Crystal record: Cs2LiAlH6 (P-3m1)

Cs2LiAlH6 was built from Rb2LiAlH6 (P-3m1; itself a constructed crystal) by replacing Rb by Cs.

Method
Structure relaxed by r2SCAN in our DFT code. Also run on that structure: the hybrid HSE06 (Quantum ESPRESSO) and mBJ+SOC (VASP). Relaxed separately: PBEsol (our DFT code).

Computing times, on virtual CPUs of a shared AMD EPYC server
Method | k-points | One run
r2SCAN (our DFT code) | 5×5×6 | 24 s on 1 CPU
PBEsol (our DFT code) | 5×5×6 | 14 s on 1 CPU
mBJ+SOC (VASP) | 5×5×6 | not given
TASK (VASP) | 5×5×6 | not given
HSE06 (Quantum ESPRESSO) | 3×3×3 | not given
One run is the wall time to compute the 10-atom cell from scratch, at fixed geometry with those k-points, plus any analysis of its bands, orbitals and charges, which differs between methods.

Structure
{"space_group": "P-3m1 (No. 164)", "abc_angstrom": [6.174, 6.174, 4.921], "angles": [90, 90, 120], "sites": [["H", "6i", 0.2623, 0.1311, 0.2826], ["Li", "1a", 0, 0, 0], ["Al", "1b", 0, 0, 0.5], ["Cs", "2d", 0.3333, 0.6667, 0.2461]]}

Properties
Property | Method and value
Band gap (eV) | r2SCAN gives 3.29, HSE06 gives 3.75, PBEsol gives 2.65, mBJ+SOC gives 4.82
Formation energy (eV/atom) | r2SCAN gives −0.384, PBEsol gives −0.334
Volume per atom (Å³) | r2SCAN gives 16.25, PBEsol gives 15.51
Mean static permittivity | r2SCAN gives 7.4, PBEsol gives 7.9
Bulk modulus (GPa) | PBEsol gives 20
Harmonic-mean electron mass (m_e) | r2SCAN gives 0.438, PBEsol gives 0.428
Harmonic-mean hole mass (m_e) | PBEsol gives 1.03
Long-wavelength refractive index | r2SCAN gives 1.78, PBEsol gives 1.90
Shear modulus (GPa) | PBEsol gives 14
Debye temperature from elasticity (K) | PBEsol gives 271

In r2SCAN the valence edge is mainly H s; the conduction edge is mainly Cs s and Al s.

Stability
At 0 K, r2SCAN finds no imaginary vibration at the zone centre.